Relaxed surfaces of Sr7Nb2O12 (P2/c)

Miller indices refer to the conventional cell with roughly a = 9.7 Å, b = 9.8 Å, c = 6.9 Å, beta = 91.1°. A slab's termination, or an adsorbate's site, needn't be the most stable one. Unless it was free, the lattice is the bulk crystal's, which may come from another functional.

A (010) slab with H added as an adsorbate (1 H, 4 Nb, 24 O and 14 Sr atoms, net moment 0.9 μB), relaxed in RPBE with the first 23 atoms held:
43
Lattice="7.0277 0 0 -0.2104 9.8459 0 0 0 23.724" pbc="T T F"
O 6.569 1.423 6.581
O 3.762 8.423 6.581
Sr 4.197 3.28 6.699
Sr 6.134 6.566 6.699
Sr 1.757 0 7.04
O 6.502 4.235 7.089
O 3.829 5.611 7.089
O 2.037 2.433 7.485
O 1.267 7.413 7.485
Nb 0.165 2.68 7.957
Nb 3.138 7.166 7.957
Sr 5.271 0 8.08
O 5.006 2.422 8.773
O 5.326 7.424 8.773
O 0.408 0.721 9.14
O 2.895 9.125 9.14
O 0.419 3.528 9.736
O 2.884 6.318 9.736
Sr 5.166 4.923 9.798
Sr 2.744 1.757 10.045
Sr 0.56 8.089 10.045
Sr 6.258 1.757 11.179
Sr 4.074 8.089 11.179
O 3.958 3.497 11.425
Sr 1.729 4.84 11.421
O 6.458 6.196 11.503
O 6.451 9.049 12.135
O 3.889 0.739 12.176
O 1.403 2.423 12.376
O 1.717 7.499 12.56
Nb 6.693 7.141 13.136
Sr 1.72 0.085 13.244
Nb 3.706 2.699 13.247
O 4.831 7.383 13.594
O 5.53 2.455 13.799
O 2.94 4.336 13.892
O 0.318 5.806 14.314
Sr 4.893 9.833 14.373
Sr 0.716 3.341 14.528
Sr 2.766 6.568 14.613
O 2.894 1.663 14.66
O 0.06 8.72 14.871
H 0.214 8.342 15.751

A (010) slab with H added as an adsorbate (1 H, 4 Nb, 24 O and 14 Sr atoms, net moment 0.9 μB), relaxed in RPBE with the first 23 atoms held:
43
Lattice="7.0277 0 0 -0.2104 9.8459 0 0 0 23.724" pbc="T T F"
O 6.569 1.423 6.581
O 3.762 8.423 6.581
Sr 4.197 3.28 6.699
Sr 6.134 6.566 6.699
Sr 1.757 0 7.04
O 6.502 4.235 7.089
O 3.829 5.611 7.089
O 2.037 2.433 7.485
O 1.267 7.413 7.485
Nb 0.165 2.68 7.957
Nb 3.138 7.166 7.957
Sr 5.271 0 8.08
O 5.006 2.422 8.773
O 5.326 7.424 8.773
O 0.408 0.721 9.14
O 2.895 9.125 9.14
O 0.419 3.528 9.736
O 2.884 6.318 9.736
Sr 5.166 4.923 9.798
Sr 2.744 1.757 10.045
Sr 0.56 8.089 10.045
Sr 6.258 1.757 11.179
Sr 4.074 8.089 11.179
O 3.899 3.555 11.392
Sr 1.67 4.922 11.421
O 6.403 6.281 11.612
O 3.982 0.726 12.078
O 6.495 9.086 12.16
O 1.515 2.37 12.419
O 1.82 7.389 12.429
Sr 1.879 0.055 13.226
Nb 3.687 2.775 13.196
Nb 6.622 7.421 13.213
O 5.545 2.573 13.625
O 4.808 7.61 13.834
O 2.904 4.351 13.95
Sr 5.232 0.244 14.522
O 0.151 5.596 14.475
O 3.11 1.566 14.64
Sr 0.737 3.164 14.608
Sr 2.612 6.654 14.558
O 0.488 8.279 14.681
H 6.8 5.935 15.304

A (010) slab (4 Nb, 24 O and 14 Sr atoms), relaxed in RPBE with the first 23 atoms held:
42
Lattice="7.0277 0 0 -0.2104 9.8459 0 0 0 23.724" pbc="T T F"
O 6.569 1.423 6.581
O 3.762 8.423 6.581
Sr 4.197 3.28 6.699
Sr 6.134 6.566 6.699
Sr 1.757 0 7.04
O 6.502 4.235 7.089
O 3.829 5.611 7.089
O 2.037 2.433 7.485
O 1.267 7.413 7.485
Nb 0.165 2.68 7.957
Nb 3.138 7.166 7.957
Sr 5.271 0 8.08
O 5.006 2.422 8.773
O 5.326 7.424 8.773
O 0.408 0.721 9.14
O 2.895 9.125 9.14
O 0.419 3.528 9.736
O 2.884 6.318 9.736
Sr 5.166 4.923 9.798
Sr 2.744 1.757 10.045
Sr 0.56 8.089 10.045
Sr 6.258 1.757 11.179
Sr 4.074 8.089 11.179
Sr 1.653 4.924 11.427
O 3.934 3.527 11.488
O 6.396 6.321 11.49
O 3.924 0.721 12.085
O 6.41 9.125 12.087
O 1.815 7.425 12.449
O 1.492 2.423 12.452
Sr 1.758 0 13.143
Nb 3.679 2.681 13.268
Nb 6.651 7.169 13.269
O 5.551 2.434 13.741
O 4.782 7.415 13.745
O 2.988 4.238 14.133
O 0.316 5.612 14.133
Sr 5.271 0.002 14.185
Sr 0.684 3.281 14.524
Sr 2.619 6.57 14.524
O 3.054 1.425 14.644
O 0.254 8.423 14.644
